Relaxed structures from a DFT study of a neutral As atom on Si's site in H-covered Si(001)-2×1, strained by +1.5% in its plane

They can include metastable forms and reference structures, such as a clean host or a free molecule. Learned potentials proposed many of the starting structures, and made any amorphous part.

A slab (AsH48Si223, net moment 0.9 μB), relaxed in r2SCAN+rVV10 with the first 64 atoms held:
272
Lattice="15.6054 0 0 0 15.6054 0 0 0 32.5" pbc="T T F"
H 1.144 1.951 6
H 2.758 1.951 6
H 5.045 1.951 6
H 6.659 1.951 6
H 8.946 1.951 6
H 10.56 1.951 6
H 12.848 1.951 6
H 14.462 1.951 6
H 1.144 5.852 6
H 2.758 5.852 6
H 5.045 5.852 6
H 6.659 5.852 6
H 8.946 5.852 6
H 10.56 5.852 6
H 12.848 5.852 6
H 14.462 5.852 6
H 1.144 9.753 6
H 2.758 9.753 6
H 5.045 9.753 6
H 6.659 9.753 6
H 8.946 9.753 6
H 10.56 9.753 6
H 12.848 9.753 6
H 14.462 9.753 6
H 1.144 13.655 6
H 2.758 13.655 6
H 5.045 13.655 6
H 6.659 13.655 6
H 8.946 13.655 6
H 10.56 13.655 6
H 12.848 13.655 6
H 14.462 13.655 6
Si 0 1.951 6.955
Si 3.901 1.951 6.955
Si 7.803 1.951 6.955
Si 11.704 1.951 6.955
Si 0 5.852 6.955
Si 3.901 5.852 6.955
Si 7.803 5.852 6.955
Si 11.704 5.852 6.955
Si 0 9.753 6.955
Si 3.901 9.753 6.955
Si 7.803 9.753 6.955
Si 11.704 9.753 6.955
Si 0 13.655 6.955
Si 3.901 13.655 6.955
Si 7.803 13.655 6.955
Si 11.704 13.655 6.955
Si 0 0 8.3
Si 3.901 0 8.3
Si 7.803 0 8.3
Si 11.704 0 8.3
Si 0 3.901 8.3
Si 3.901 3.901 8.3
Si 7.803 3.901 8.3
Si 11.704 3.901 8.3
Si 0 7.803 8.3
Si 3.901 7.803 8.3
Si 7.803 7.803 8.3
Si 11.704 7.803 8.3
Si 0 11.704 8.3
Si 3.901 11.704 8.3
Si 7.803 11.704 8.3
Si 11.704 11.704 8.3
Si 1.951 0.001 9.639
Si 5.852 0 9.646
Si 9.753 0 9.639
Si 13.654 0.001 9.646
Si 1.951 3.901 9.639
Si 5.852 3.901 9.645
Si 9.753 3.901 9.639
Si 13.654 3.901 9.646
Si 1.951 7.803 9.639
Si 5.852 7.803 9.645
Si 9.753 7.803 9.639
Si 13.654 7.803 9.646
Si 1.951 11.703 9.639
Si 5.852 11.704 9.646
Si 9.753 11.704 9.639
Si 13.654 11.704 9.646
Si 1.951 1.952 10.979
Si 5.852 1.951 10.991
Si 9.754 1.951 10.978
Si 13.655 1.951 10.991
Si 1.95 5.852 10.978
Si 5.851 5.852 10.989
Si 9.754 5.852 10.976
Si 13.655 5.852 10.99
Si 1.951 9.753 10.979
Si 5.852 9.753 10.991
Si 9.754 9.753 10.978
Si 13.655 9.753 10.991
Si 1.951 13.654 10.978
Si 5.852 13.655 10.99
Si 9.753 13.655 10.978
Si 13.654 13.655 10.99
Si 7.81 1.948 12.327
Si 11.696 1.949 12.328
Si 0.007 1.95 12.327
Si 3.895 1.95 12.329
Si 0.007 5.852 12.328
Si 3.895 5.852 12.326
Si 7.81 5.852 12.324
Si 11.695 5.852 12.326
Si 0.007 9.754 12.327
Si 3.895 9.755 12.33
Si 7.81 9.756 12.326
Si 11.696 9.755 12.328
Si 0.007 13.654 12.326
Si 3.894 13.655 12.326
Si 7.81 13.655 12.326
Si 11.696 13.655 12.326
Si 0.011 0 13.668
Si 3.889 -0.001 13.668
Si 7.814 -0.001 13.669
Si 0.011 3.901 13.668
Si 3.887 3.906 13.67
Si 7.814 3.901 13.663
Si 11.696 3.905 13.668
Si 0.011 7.803 13.668
Si 3.888 7.799 13.67
Si 7.814 7.803 13.663
Si 11.696 7.8 13.668
Si 0.011 11.704 13.668
Si 3.888 11.706 13.668
Si 7.813 11.704 13.669
Si 11.694 11.706 13.668
Si 11.694 15.604 13.668
Si 1.95 -0.001 15.034
Si 13.655 -0.001 14.986
Si 1.949 3.901 15.036
Si 5.856 3.889 14.982
Si 9.751 3.888 15.029
Si 13.656 3.9 14.988
Si 1.949 7.803 15.036
Si 5.856 7.816 14.982
Si 9.751 7.817 15.029
Si 13.656 7.804 14.987
Si 1.949 11.705 15.034
Si 5.851 11.708 14.984
Si 9.754 11.708 15.032
Si 13.655 11.705 14.986
Si 5.851 15.602 14.984
Si 9.754 15.602 15.032
Si 5.845 1.945 16.318
Si 13.657 1.949 16.317
Si 5.78 5.852 16.286
Si 9.828 5.852 16.349
Si 13.66 5.852 16.313
Si 5.846 9.759 16.318
Si 13.657 9.755 16.317
Si 5.849 13.655 16.318
Si 13.655 13.655 16.317
Si 1.947 1.95 16.386
Si 9.758 1.945 16.387
Si 1.943 5.852 16.383
Si 1.947 9.755 16.386
Si 9.758 9.76 16.387
Si 1.949 13.655 16.386
Si 9.755 13.655 16.387
Si 3.932 1.948 17.692
Si 7.766 1.939 17.676
Si 11.745 1.948 17.692
Si 15.568 1.95 17.693
Si 3.916 5.852 17.706
As 7.764 5.853 17.684
Si 11.763 5.852 17.706
Si 15.567 5.852 17.693
Si 3.932 9.756 17.692
Si 7.766 9.766 17.676
Si 11.745 9.756 17.692
Si 15.569 9.754 17.693
Si 3.935 13.655 17.691
Si 7.765 13.655 17.688
Si 11.742 13.655 17.691
Si 15.568 13.655 17.692
Si 3.948 -0.001 19.035
Si 15.554 0 19.035
Si 3.942 3.897 19.035
Si 11.766 3.897 19.035
Si 15.553 3.901 19.033
Si 3.943 7.807 19.035
Si 11.766 7.807 19.035
Si 15.554 7.803 19.033
Si 3.947 11.706 19.035
Si 7.751 11.707 19.039
Si 11.757 11.706 19.035
Si 15.554 11.705 19.035
Si 7.75 15.603 19.039
Si 11.757 15.604 19.035
Si 7.753 3.849 19.071
Si 7.753 7.856 19.071
Si 1.948 0 20.268
Si 9.755 -0.001 20.263
Si 1.944 3.901 20.268
Si 9.769 3.909 20.267
Si 1.944 7.803 20.269
Si 9.769 7.795 20.267
Si 1.948 11.704 20.268
Si 9.755 11.705 20.263
Si 5.848 -0.001 20.476
Si 13.656 -0.001 20.48
Si 5.835 3.91 20.481
Si 13.661 3.901 20.482
Si 5.835 7.795 20.481
Si 13.661 7.803 20.482
Si 5.848 11.705 20.476
Si 13.656 11.705 20.48
Si 9.749 1.949 21.563
Si 1.948 1.95 21.568
Si 1.947 5.852 21.568
Si 9.751 5.852 21.575
Si 1.948 9.754 21.568
Si 9.749 9.755 21.563
Si 1.949 13.655 21.57
Si 9.752 13.655 21.567
Si 5.851 1.949 21.859
Si 13.656 1.95 21.863
Si 5.849 5.853 21.871
Si 13.656 5.852 21.864
Si 5.851 9.756 21.859
Si 13.656 9.755 21.863
Si 5.85 13.655 21.862
Si 13.655 13.655 21.864
Si 0.124 1.951 23.068
Si 3.775 1.952 23.063
Si 7.925 1.952 23.061
Si 11.579 1.953 23.06
Si 0.123 5.852 23.069
Si 3.772 5.852 23.067
Si 7.924 5.852 23.07
Si 11.581 5.852 23.066
Si 0.124 9.753 23.068
Si 3.775 9.752 23.063
Si 7.925 9.752 23.061
Si 11.579 9.751 23.06
Si 0.124 13.655 23.069
Si 3.777 13.655 23.065
Si 7.924 13.655 23.063
Si 11.58 13.655 23.064
Si 0.747 0.001 24.264
Si 3.159 0.001 24.261
Si 8.544 0.001 24.258
Si 10.955 0.002 24.256
Si 0.745 3.901 24.265
Si 3.156 3.9 24.264
Si 8.546 3.9 24.262
Si 10.957 3.9 24.261
Si 0.745 7.803 24.265
Si 3.156 7.805 24.264
Si 8.546 7.804 24.262
Si 10.957 7.804 24.261
Si 0.747 11.704 24.264
Si 3.159 11.703 24.261
Si 8.544 11.703 24.258
Si 10.955 11.702 24.256
H 0.234 0.002 25.667
H 3.678 0.004 25.662
H 8.027 0.007 25.659
H 11.472 0.009 25.658
H 0.231 3.901 25.667
H 3.676 3.901 25.664
H 8.027 3.899 25.663
H 11.473 3.9 25.662
H 0.23 7.803 25.667
H 3.676 7.803 25.664
H 8.027 7.805 25.663
H 11.474 7.804 25.662
H 0.234 11.702 25.667
H 3.678 11.7 25.662
H 8.027 11.697 25.659
H 11.472 11.695 25.658

A slab (AsH48Si223, net moment 1 μB), relaxed in r2SCAN+rVV10 with the first 64 atoms held:
272
Lattice="15.6054 0 0 0 15.6054 0 0 0 32.5" pbc="T T F"
H 1.144 1.951 6
H 2.758 1.951 6
H 5.045 1.951 6
H 6.659 1.951 6
H 8.946 1.951 6
H 10.56 1.951 6
H 12.848 1.951 6
H 14.462 1.951 6
H 1.144 5.852 6
H 2.758 5.852 6
H 5.045 5.852 6
H 6.659 5.852 6
H 8.946 5.852 6
H 10.56 5.852 6
H 12.848 5.852 6
H 14.462 5.852 6
H 1.144 9.753 6
H 2.758 9.753 6
H 5.045 9.753 6
H 6.659 9.753 6
H 8.946 9.753 6
H 10.56 9.753 6
H 12.848 9.753 6
H 14.462 9.753 6
H 1.144 13.655 6
H 2.758 13.655 6
H 5.045 13.655 6
H 6.659 13.655 6
H 8.946 13.655 6
H 10.56 13.655 6
H 12.848 13.655 6
H 14.462 13.655 6
Si 0 1.951 6.955
Si 3.901 1.951 6.955
Si 7.803 1.951 6.955
Si 11.704 1.951 6.955
Si 0 5.852 6.955
Si 3.901 5.852 6.955
Si 7.803 5.852 6.955
Si 11.704 5.852 6.955
Si 0 9.753 6.955
Si 3.901 9.753 6.955
Si 7.803 9.753 6.955
Si 11.704 9.753 6.955
Si 0 13.655 6.955
Si 3.901 13.655 6.955
Si 7.803 13.655 6.955
Si 11.704 13.655 6.955
Si 0 0 8.3
Si 3.901 0 8.3
Si 7.803 0 8.3
Si 11.704 0 8.3
Si 0 3.901 8.3
Si 3.901 3.901 8.3
Si 7.803 3.901 8.3
Si 11.704 3.901 8.3
Si 0 7.803 8.3
Si 3.901 7.803 8.3
Si 7.803 7.803 8.3
Si 11.704 7.803 8.3
Si 0 11.704 8.3
Si 3.901 11.704 8.3
Si 7.803 11.704 8.3
Si 11.704 11.704 8.3
Si 1.951 0 9.638
Si 5.852 0 9.644
Si 9.753 0 9.637
Si 13.655 0 9.644
Si 1.95 3.9 9.637
Si 5.854 3.899 9.646
Si 9.751 3.899 9.639
Si 13.655 3.9 9.644
Si 1.951 7.803 9.638
Si 5.852 7.803 9.64
Si 9.753 7.802 9.634
Si 13.655 7.803 9.645
Si 1.95 11.705 9.637
Si 5.855 11.707 9.646
Si 9.751 11.706 9.639
Si 13.655 11.705 9.644
Si 5.85 1.95 10.992
Si 9.756 1.95 10.98
Si 1.95 1.95 10.977
Si 13.656 1.95 10.99
Si 1.946 5.851 10.976
Si 5.837 5.857 10.988
Si 9.768 5.857 10.976
Si 13.659 5.851 10.988
Si 5.837 9.749 10.988
Si 9.768 9.748 10.976
Si 1.946 9.754 10.976
Si 13.659 9.754 10.988
Si 1.95 13.655 10.977
Si 5.85 13.656 10.992
Si 9.756 13.655 10.98
Si 13.656 13.655 10.989
Si 3.892 1.949 12.324
Si 7.81 1.948 12.32
Si 11.7 1.949 12.325
Si 0.007 1.95 12.324
Si 3.885 5.848 12.325
Si 7.81 5.791 12.289
Si 11.705 5.848 12.325
Si 0.008 5.851 12.325
Si 0.007 9.754 12.325
Si 3.886 9.758 12.324
Si 7.808 9.814 12.289
Si 11.706 9.758 12.325
Si 0.008 13.655 12.324
Si 3.891 13.657 12.324
Si 7.811 13.658 12.32
Si 11.699 13.656 12.324
Si 0.011 0 13.666
Si 3.89 0 13.668
Si 7.814 0 13.67
Si 11.695 0 13.668
Si 0.011 3.9 13.666
Si 3.887 3.898 13.667
Si 7.814 3.886 13.682
Si 11.697 3.899 13.668
Si 0.011 7.802 13.664
Si 3.873 7.803 13.653
As 7.814 7.803 13.671
Si 11.713 7.803 13.654
Si 0.011 11.705 13.666
Si 3.888 11.707 13.667
Si 7.814 11.719 13.682
Si 11.697 11.707 13.668
Si 1.951 0 15.031
Si 5.851 0 14.983
Si 9.756 0 15.031
Si 13.656 0 14.984
Si 1.949 3.9 15.032
Si 5.848 3.894 14.985
Si 9.757 3.895 15.033
Si 13.658 3.899 14.985
Si 1.947 7.802 15.035
Si 5.785 7.804 15.021
Si 13.66 7.803 14.988
Si 1.948 11.706 15.032
Si 5.849 11.711 14.985
Si 9.758 11.711 15.032
Si 13.658 11.705 14.985
Si 9.826 7.801 15.069
Si 5.853 1.946 16.317
Si 13.656 1.949 16.315
Si 5.859 5.839 16.319
Si 13.656 5.851 16.314
Si 5.858 9.768 16.319
Si 13.656 9.755 16.314
Si 5.852 13.659 16.318
Si 13.656 13.656 16.316
Si 1.951 1.949 16.383
Si 9.755 1.946 16.385
Si 9.75 5.838 16.388
Si 1.951 5.851 16.38
Si 1.951 9.755 16.38
Si 9.749 9.766 16.387
Si 1.951 13.656 16.382
Si 9.754 13.659 16.385
Si 3.937 1.949 17.691
Si 11.742 1.948 17.691
Si 7.768 1.95 17.692
Si 15.57 1.951 17.691
Si 3.937 5.856 17.69
Si 7.768 5.851 17.698
Si 11.743 5.855 17.69
Si 15.571 5.851 17.691
Si 3.937 9.75 17.69
Si 11.743 9.75 17.69
Si 7.767 9.755 17.698
Si 15.57 9.754 17.691
Si 3.936 13.657 17.691
Si 7.767 13.655 17.692
Si 11.741 13.657 17.691
Si 15.57 13.655 17.691
Si 3.952 0 19.033
Si 7.754 0 19.033
Si 11.754 0 19.033
Si 15.556 0 19.033
Si 3.954 3.9 19.03
Si 7.754 3.899 19.034
Si 11.754 3.899 19.03
Si 15.557 3.901 19.031
Si 3.954 7.803 19.032
Si 7.754 7.803 19.036
Si 11.753 7.803 19.032
Si 15.557 7.803 19.031
Si 3.954 11.706 19.03
Si 7.754 11.707 19.033
Si 11.753 11.705 19.03
Si 15.556 11.704 19.031
Si 1.952 0 20.268
Si 9.754 0 20.269
Si 1.953 3.902 20.266
Si 9.755 3.901 20.269
Si 1.952 7.802 20.267
Si 9.755 7.803 20.271
Si 1.952 11.703 20.266
Si 9.755 11.704 20.269
Si 5.853 0 20.479
Si 13.655 0 20.479
Si 5.853 3.901 20.479
Si 13.656 3.901 20.477
Si 5.852 7.803 20.481
Si 13.656 7.803 20.478
Si 5.853 11.704 20.478
Si 13.655 11.703 20.477
Si 1.953 1.952 21.569
Si 9.755 1.95 21.57
Si 1.953 5.852 21.569
Si 9.754 5.851 21.57
Si 1.953 9.753 21.569
Si 9.754 9.754 21.57
Si 1.953 13.653 21.568
Si 9.754 13.655 21.569
Si 5.853 1.951 21.862
Si 13.655 1.951 21.861
Si 5.853 5.851 21.863
Si 13.655 5.852 21.861
Si 5.853 9.754 21.863
Si 13.655 9.754 21.861
Si 5.853 13.655 21.862
Si 13.655 13.654 21.861
Si 0.124 1.952 23.065
Si 3.779 1.951 23.067
Si 7.927 1.951 23.067
Si 11.582 1.951 23.067
Si 0.124 5.852 23.065
Si 3.779 5.852 23.067
Si 7.927 5.851 23.068
Si 11.582 5.852 23.067
Si 0.124 9.753 23.066
Si 3.779 9.753 23.067
Si 7.927 9.753 23.068
Si 11.582 9.753 23.067
Si 0.124 13.653 23.065
Si 3.779 13.654 23.067
Si 7.927 13.654 23.067
Si 11.582 13.654 23.067
Si 0.746 -0.001 24.262
Si 3.157 0 24.264
Si 8.548 0 24.265
Si 10.96 0 24.264
Si 0.746 3.902 24.264
Si 3.158 3.901 24.265
Si 8.548 3.901 24.266
Si 10.96 3.901 24.265
Si 0.746 7.802 24.263
Si 3.157 7.802 24.265
Si 8.549 7.802 24.265
Si 10.96 7.802 24.265
Si 0.745 11.704 24.264
Si 3.157 11.704 24.265
Si 8.548 11.704 24.265
Si 10.96 11.704 24.265
H 0.228 -0.001 25.663
H 3.673 0 25.665
H 8.031 -0.001 25.666
H 11.477 -0.001 25.665
H 0.228 3.902 25.664
H 3.675 3.902 25.666
H 8.031 3.901 25.667
H 11.477 3.902 25.666
H 0.228 7.802 25.664
H 3.674 7.802 25.666
H 8.032 7.802 25.666
H 11.478 7.802 25.666
H 0.227 11.703 25.665
H 3.673 11.703 25.666
H 8.031 11.704 25.667
H 11.477 11.703 25.666

A slab (AsH47Si223), relaxed in r2SCAN+rVV10 with the first 64 atoms held:
271
Lattice="15.6054 0 0 0 15.6054 0 0 0 32.5" pbc="T T F"
H 1.144 1.951 6
H 2.758 1.951 6
H 5.045 1.951 6
H 6.659 1.951 6
H 8.946 1.951 6
H 10.56 1.951 6
H 12.848 1.951 6
H 14.462 1.951 6
H 1.144 5.852 6
H 2.758 5.852 6
H 5.045 5.852 6
H 6.659 5.852 6
H 8.946 5.852 6
H 10.56 5.852 6
H 12.848 5.852 6
H 14.462 5.852 6
H 1.144 9.753 6
H 2.758 9.753 6
H 5.045 9.753 6
H 6.659 9.753 6
H 8.946 9.753 6
H 10.56 9.753 6
H 12.848 9.753 6
H 14.462 9.753 6
H 1.144 13.655 6
H 2.758 13.655 6
H 5.045 13.655 6
H 6.659 13.655 6
H 8.946 13.655 6
H 10.56 13.655 6
H 12.848 13.655 6
H 14.462 13.655 6
Si 0 1.951 6.955
Si 3.901 1.951 6.955
Si 7.803 1.951 6.955
Si 11.704 1.951 6.955
Si 0 5.852 6.955
Si 3.901 5.852 6.955
Si 7.803 5.852 6.955
Si 11.704 5.852 6.955
Si 0 9.753 6.955
Si 3.901 9.753 6.955
Si 7.803 9.753 6.955
Si 11.704 9.753 6.955
Si 0 13.655 6.955
Si 3.901 13.655 6.955
Si 7.803 13.655 6.955
Si 11.704 13.655 6.955
Si 0 0 8.3
Si 3.901 0 8.3
Si 7.803 0 8.3
Si 11.704 0 8.3
Si 0 3.901 8.3
Si 3.901 3.901 8.3
Si 7.803 3.901 8.3
Si 11.704 3.901 8.3
Si 0 7.803 8.3
Si 3.901 7.803 8.3
Si 7.803 7.803 8.3
Si 11.704 7.803 8.3
Si 0 11.704 8.3
Si 3.901 11.704 8.3
Si 7.803 11.704 8.3
Si 11.704 11.704 8.3
Si 1.951 0 9.639
Si 5.852 0 9.646
Si 9.753 0 9.639
Si 13.655 0 9.646
Si 1.951 3.901 9.639
Si 5.852 3.901 9.646
Si 9.753 3.901 9.639
Si 13.655 3.901 9.646
Si 1.951 7.803 9.639
Si 5.852 7.803 9.646
Si 9.753 7.803 9.639
Si 13.655 7.803 9.646
Si 1.951 11.704 9.639
Si 5.852 11.704 9.646
Si 9.753 11.704 9.639
Si 13.655 11.704 9.646
Si 1.951 1.951 10.979
Si 5.852 1.95 10.992
Si 9.753 1.95 10.98
Si 13.655 1.95 10.992
Si 1.951 5.852 10.979
Si 5.852 5.852 10.992
Si 9.753 5.852 10.98
Si 13.655 5.852 10.992
Si 1.951 9.753 10.98
Si 5.852 9.753 10.992
Si 9.753 9.753 10.98
Si 13.655 9.753 10.992
Si 1.951 13.655 10.979
Si 5.852 13.655 10.992
Si 9.753 13.655 10.98
Si 13.655 13.655 10.992
Si 0.008 1.95 12.329
Si 3.893 1.951 12.329
Si 7.81 1.95 12.329
Si 11.697 1.95 12.329
Si 0.008 5.851 12.329
Si 3.894 5.852 12.329
Si 7.81 5.852 12.329
Si 11.697 5.852 12.329
Si 0.007 9.753 12.329
Si 3.894 9.754 12.329
Si 7.81 9.753 12.329
Si 11.697 9.754 12.329
Si 0.008 13.655 12.329
Si 3.893 13.655 12.329
Si 7.809 13.655 12.329
Si 11.697 13.655 12.329
Si 0.013 0 13.674
Si 3.89 0 13.673
Si 7.813 0 13.674
Si 11.694 0 13.674
Si 0.011 3.9 13.672
Si 3.89 3.901 13.673
Si 7.813 3.901 13.673
Si 11.694 3.901 13.673
Si 0.012 7.802 13.672
Si 3.89 7.803 13.673
Si 7.813 7.803 13.673
Si 11.694 7.803 13.672
Si 0.011 11.705 13.672
Si 3.89 11.705 13.673
Si 7.813 11.704 13.673
Si 11.694 11.705 13.673
Si 1.952 0 15.044
Si 5.85 0 14.993
Si 9.753 0 15.04
Si 13.657 0 14.993
Si 1.95 3.901 15.04
Si 5.851 3.901 14.993
Si 9.753 3.9 15.039
Si 13.656 3.9 14.992
Si 1.951 7.803 15.041
Si 5.852 7.803 14.993
Si 9.754 7.803 15.039
Si 13.656 7.803 14.992
Si 1.95 11.705 15.041
Si 5.851 11.705 14.993
Si 9.753 11.705 15.039
Si 13.655 11.705 14.992
Si 13.656 1.95 16.327
Si 5.85 1.95 16.327
Si 5.851 5.851 16.326
Si 13.657 5.851 16.325
Si 5.851 9.754 16.326
Si 13.657 9.754 16.325
Si 5.85 13.655 16.327
Si 13.656 13.656 16.327
Si 1.951 1.952 16.398
Si 9.753 1.951 16.394
Si 1.95 5.851 16.394
Si 9.753 5.851 16.392
Si 1.95 9.754 16.394
Si 9.753 9.754 16.392
Si 1.951 13.653 16.398
Si 9.753 13.655 16.394
Si 7.765 1.95 17.703
Si 11.741 1.948 17.703
Si 3.939 1.953 17.709
Si 15.569 1.951 17.707
Si 11.741 5.849 17.699
Si 3.936 5.851 17.704
Si 7.766 5.851 17.701
Si 15.57 5.852 17.705
Si 3.936 9.754 17.704
Si 7.766 9.755 17.701
Si 11.741 9.756 17.699
Si 15.569 9.754 17.705
Si 3.939 13.652 17.709
Si 7.765 13.656 17.703
Si 11.741 13.657 17.703
Si 15.569 13.654 17.707
Si 7.751 0 19.049
Si 7.751 3.9 19.046
Si 11.757 3.899 19.045
Si 3.948 7.803 19.045
Si 7.751 7.803 19.041
Si 11.759 7.803 19.037
Si 15.556 7.803 19.048
Si 7.751 11.705 19.046
Si 11.756 11.706 19.045
Si 3.951 0 19.05
Si 11.752 0 19.05
Si 15.554 0 19.051
Si 3.955 3.906 19.055
Si 15.555 3.903 19.052
Si 3.955 11.7 19.055
Si 15.554 11.702 19.052
Si 1.95 0 20.286
Si 9.751 0 20.287
Si 1.951 3.903 20.288
Si 9.754 3.894 20.276
Si 1.95 7.803 20.286
Si 9.757 7.803 20.265
Si 1.951 11.702 20.287
Si 9.753 11.711 20.276
Si 5.851 0 20.497
Si 13.652 0 20.498
Si 5.859 3.907 20.504
Si 13.652 3.903 20.499
Si 5.849 7.803 20.488
Si 13.653 7.803 20.493
Si 5.859 11.698 20.504
Si 13.652 11.702 20.499
Si 1.949 1.951 21.589
Si 9.75 1.952 21.589
Si 1.951 5.853 21.591
Si 9.758 5.853 21.562
Si 1.951 9.752 21.591
Si 9.758 9.753 21.562
Si 1.949 13.654 21.589
Si 9.75 13.654 21.589
Si 5.851 1.952 21.881
Si 13.651 1.952 21.883
Si 5.859 5.867 21.888
Si 13.648 5.858 21.883
Si 5.859 9.739 21.888
Si 13.648 9.748 21.883
Si 5.851 13.654 21.881
Si 13.651 13.653 21.883
Si 0.121 1.951 23.087
Si 3.777 1.951 23.086
Si 7.923 1.96 23.087
Si 11.576 1.953 23.088
Si 0.12 5.854 23.087
Si 3.78 5.856 23.09
Si 7.956 5.897 23.063
Si 11.562 5.851 23.077
Si 3.78 9.75 23.089
Si 7.955 9.709 23.063
Si 0.12 9.751 23.087
Si 11.561 9.754 23.077
Si 7.923 13.645 23.087
Si 0.122 13.654 23.086
Si 3.777 13.654 23.086
Si 11.576 13.653 23.088
Si 10.883 7.803 24.247
Si 0.744 0 24.284
Si 3.156 0 24.283
Si 8.542 0 24.284
Si 10.954 0 24.284
Si 0.744 3.902 24.284
Si 3.157 3.902 24.284
Si 8.536 3.929 24.275
Si 10.947 3.905 24.281
Si 0.742 7.803 24.287
Si 3.153 7.803 24.29
Si 0.744 11.703 24.284
Si 3.157 11.703 24.284
Si 8.536 11.676 24.275
Si 10.947 11.7 24.282
As 8.437 7.803 24.491
H 0.227 0 25.685
H 3.672 0 25.685
H 8.028 0 25.685
H 11.47 0 25.685
H 0.229 3.902 25.685
H 3.672 3.901 25.686
H 8.014 3.936 25.675
H 11.468 3.915 25.681
H 0.222 7.802 25.687
H 3.669 7.803 25.691
H 11.379 7.803 25.655
H 0.229 11.703 25.685
H 3.672 11.704 25.686
H 8.014 11.669 25.675
H 11.468 11.689 25.681
